Relaxed structures: Ni3O4

In Ni3O4, one O atom in 16 was replaced by B or N. All runs used one cell of 28 atoms, in which the atoms and the lattice relaxed.

Ni3O4 (I41/amd), spin-polarized, relaxed in PBEsol (doubtful):
{"group": "I4_1/amd", "origin": 2, "cell": {"a": 5.678, "c": 8.026}, "sites": [["Ni", "4b", 0, 0.25, 0.375], ["Ni", "8c", 0, 0, 0], ["O", "16h", 0, 0.0205, 0.7601]]}

N substituting for O in Ni3O4 (I41/amd), 1 in 16, spin-polarized, relaxed in PBEsol (doubtful):
28
Lattice="2.8329 2.8329 -4.0063 2.8315 2.8412 4.0112 5.6649 -5.6745 -0.0068" pbc="T T T"
Ni 5.662 -2.835 -2.007
O 8.5 -1.305 -1.085
O 2.849 1.294 -1.077
Ni 4.241 0.007 -1.002
Ni 7.081 0.004 -1.005
O 5.659 -1.295 -0.921
O 5.66 1.307 -0.927
Ni 2.828 2.827 -0.008
O 1.308 -0.005 0.921
O 4.353 0.001 0.92
O 6.965 0.003 0.921
O 10.032 -0.006 0.916
Ni 5.668 -4.257 0.998
Ni 5.661 -1.416 1.004
Ni 5.661 1.416 0.998
Ni 5.668 4.254 0.969
O 4.364 -2.842 1.076
O 6.968 -2.837 1.082
O 4.364 2.838 1.086
O 6.963 2.839 1.085
Ni 2.837 0.077 2.06
O 5.648 -1.528 2.913
O 5.662 1.538 2.924
Ni 7.111 -2.867 3
Ni 4.225 2.811 3.01
O 8.5 -1.538 3.083
N 2.836 1.545 3.098
Ni 5.668 -0.006 4.004

N substituting for O in Ni3O4 (I41/amd), 1 in 16, spin-polarized, relaxed in r2SCAN (doubtful):
28
Lattice="2.823 2.823 -3.9923 2.954 2.9386 4.1667 5.7069 -5.6918 0.0107" pbc="T T T"
O 2.735 1.339 -1.112
Ni 4.277 0.016 -0.957
O 5.773 -1.345 -0.862
O 8.687 -1.245 -0.919
Ni 7.198 0.045 -0.867
O 5.758 1.39 -0.767
Ni 2.886 -2.813 0.051
Ni 2.923 2.825 0.073
O 1.337 -0.142 0.845
O 7.097 -0.067 0.979
O 10.177 0.018 1.041
Ni 5.763 -4.248 1.072
Ni 5.786 -1.367 1.129
O 4.465 0.097 1.062
Ni 5.74 1.486 1.117
Ni 5.742 4.324 1.109
O 6.987 2.913 1.174
O 7.139 -2.793 1.27
O 4.464 -2.689 1.255
O 4.397 3.029 1.259
Ni 2.86 0.109 2.099
Ni 8.609 0.092 2.16
O 5.69 1.616 3.008
Ni 7.25 -2.797 3.148
O 5.861 -1.448 3.12
Ni 4.316 2.898 3.125
O 8.639 -1.52 3.217
N 2.936 1.624 3.224
